Relaxed structures from a DFT study of these cases:
- solid C20H40Cl2N4Si2 (SMILES CC(C)(C)N1C=CN(C(C)(C)C)[Si]1(Cl)[Si]1(Cl)N(C(C)(C)C)C=CN1C(C)(C)C); molecular crystal, 4 formula units per primitive cell
- gaseous C20H40Cl2N4Si2 (SMILES CC(C)(C)N1C=CN(C(C)(C)C)[Si]1(Cl)[Si]1(Cl)N(C(C)(C)C)C=CN1C(C)(C)C); 4 formula units per primitive cell

They can include metastable forms, forms that only their symmetry keeps from distorting, and reference structures, such as a clean host or a free molecule. Many lattices were held, and may come from another functional.

The crystal (C20H40Cl2N4Si2), relaxed in rev-vdW-DF2 with the lattice free:
{"group": "P2_1/c", "cell": {"a": 12.54, "b": 9.83, "c": 20.508, "beta": 95.84}, "sites": [["C", "4e", 0.0064, 0.1639, 0.5463], ["C", "4e", 0.0248, 0.2032, 0.731], ["C", "4e", 0.0687, 0.1728, 0.6656], ["C", "4e", 0.0722, 0.6978, 0.0009], ["C", "4e", 0.115, 0.0282, 0.6675], ["C", "4e", 0.1571, 0.2239, 0.1549], ["C", "4e", 0.1597, 0.1079, 0.3957], ["C", "4e", 0.1982, 0.5482, 0.5456], ["C", "4e", 0.2474, 0.6816, 0.5235], ["C", "4e", 0.281, 0.1201, 0.4122], ["C", "4e", 0.2816, 0.7296, 0.0836], ["C", "4e", 0.305, 0.1443, 0.4861], ["C", "4e", 0.3221, 0.2412, 0.3745], ["C", "4e", 0.3466, 0.6512, 0.4883], ["C", "4e", 0.3594, 0.5856, 0.2752], ["C", "4e", 0.4466, 0.5167, 0.9042], ["C", "4e", 0.454, 0.6651, 0.3092], ["C", "4e", 0.4769, 0.2162, 0.2433], ["C", "4e", 0.4791, 0.0708, 0.1428], ["C", "4e", 0.4889, 0.6287, 0.8785], ["Cl", "4e", 0.1274, 0.5345, 0.3608], ["Cl", "4e", 0.2357, 0.5801, 0.7463], ["H", "4e", 0.0106, 0.6942, 0.2686], ["H", "4e", 0.0356, 0.628, 0.7579], ["H", "4e", 0.0522, 0.5477, 0.1739], ["H", "4e", 0.0671, 0.6866, 0.0532], ["H", "4e", 0.0826, 0.1187, 0.5372], ["H", "4e", 0.0909, 0.1987, 0.7706], ["H", "4e", 0.1215, 0.2055, 0.4062], ["H", "4e", 0.1244, 0.1199, 0.1531], ["H", "4e", 0.1246, 0.5681, 0.5692], ["H", "4e", 0.1256, 0.0288, 0.4254], ["H", "4e", 0.1388, 0.085, 0.3433], ["H", "4e", 0.1512, 0.0044, 0.6222], ["H", "4e", 0.177, 0.0196, 0.0034], ["H", "4e", 0.1777, 0.0185, 0.7088], ["H", "4e", 0.1922, 0.2435, 0.1087], ["H", "4e", 0.2158, 0.7136, 0.1145], ["H", "4e", 0.2216, 0.2292, 0.1956], ["H", "4e", 0.2552, 0.0048, 0.0812], ["H", "4e", 0.2638, 0.2373, 0.5002], ["H", "4e", 0.2764, 0.0576, 0.5136], ["H", "4e", 0.2861, 0.1637, 0.8904], ["H", "4e", 0.3001, 0.2293, 0.3214], ["H", "4e", 0.3092, 0.5417, 0.3108], ["H", "4e", 0.3092, 0.6509, 0.2409], ["H", "4e", 0.3108, 0.6298, 0.0686], ["H", "4e", 0.3262, 0.5886, 0.4442], ["H", "4e", 0.3469, 0.7197, 0.6145], ["H", "4e", 0.3856, 0.7456, 0.4739], ["H", "4e", 0.3899, 0.5019, 0.2466], ["H", "4e", 0.3914, 0.1575, 0.5006], ["H", "4e", 0.4052, 0.5933, 0.5211], ["H", "4e", 0.4055, 0.2286, 0.7215], ["H", "4e", 0.41, 0.2492, 0.883], ["H", "4e", 0.4131, 0.1262, 0.1148], ["H", "4e", 0.426, 0.1528, 0.6177], ["H", "4e", 0.4433, 0.511, 0.6701], ["H", "4e", 0.4495, 0.1295, 0.2713], ["H", "4e", 0.4706, 0.5246, 0.3923], ["H", "4e", 0.4763, 0.7149, 0.7224], ["H", "4e", 0.4926, 0.0617, 0.4319], ["N", "4e", 0.0186, 0.6843, 0.8888], ["N", "4e", 0.1674, 0.7457, 0.9776], ["N", "4e", 0.334, 0.5074, 0.8934], ["N", "4e", 0.4137, 0.7177, 0.8454], ["Si", "4e", 0.1452, 0.7417, 0.3922], ["Si", "4e", 0.2867, 0.6441, 0.844]]}

A free molecule (20 C, 2 Cl, 40 H, 4 N and 2 Si atoms), relaxed in rev-vdW-DF2:
68
pbc="F F F"
H 2.9 0.073 -2.886
H 2.807 -2.443 -2.292
H -2.861 2.916 1.551
H -3.184 2.384 -0.96
H 2.532 2.119 -3.271
H 1.83 3.592 -2.577
H 0.781 2.192 -2.933
H 3.608 1.988 0.345
H 3.638 3.382 -0.774
H 4.169 1.772 -1.333
H -0.034 2.489 -0.518
H 1.181 3.759 -0.213
H 1.126 2.332 0.838
H 0.763 -5.235 -0.491
H 0.962 -4.114 -1.865
H -0.296 -3.806 -0.637
H 3.452 -4.105 -1.12
H 3.149 -4.944 0.413
H 3.875 -3.312 0.422
H 1.209 -4.399 1.852
H 2.09 -2.874 2.135
H 0.36 -2.855 1.671
H 0.482 2.203 3.145
H -0.459 2.604 4.608
H -0.875 3.359 3.046
H -1.659 -0.856 3.701
H -0.713 0.103 4.871
H 0.008 -0.329 3.312
H -3.269 2.516 3.607
H -2.752 1.505 4.97
H -3.581 0.759 3.573
H -2.995 1.893 -3.008
H -2.324 0.69 -4.124
H -1.228 1.673 -3.116
H -0.186 -0.581 -2.468
H -1.445 -1.474 -3.363
H -1.186 -1.818 -1.643
H -3.676 -1.392 -1.277
H -3.917 -0.971 -2.998
H -4.395 0.178 -1.719
Cl 2.267 -0.004 2.045
Cl -2.036 -1.998 1.088
C 2.436 -0.334 -1.992
C 2.393 -1.648 -1.679
C -2.44 2.054 1.043
C -2.603 1.78 -0.27
N 1.779 0.513 -1.077
N 1.74 -1.949 -0.466
N -1.645 1.129 1.75
N -1.912 0.638 -0.725
C 1.774 2.493 -2.567
C 3.443 2.3 -0.696
C 1.005 2.672 -0.203
C 0.728 -4.175 -0.79
C 3.138 -3.959 -0.077
C 1.325 -3.359 1.512
C -0.527 2.43 3.523
C -0.933 -0.036 3.801
C -2.857 1.532 3.874
C -2.195 1.149 -3.133
C -1.197 -1.012 -2.395
C -3.642 -0.572 -2.009
C 2.003 1.98 -1.137
C 1.729 -3.349 0.033
C -1.489 1.269 3.222
C -2.238 0.057 -2.052
Si 1.197 -0.458 0.255
Si -1.131 -0.117 0.645
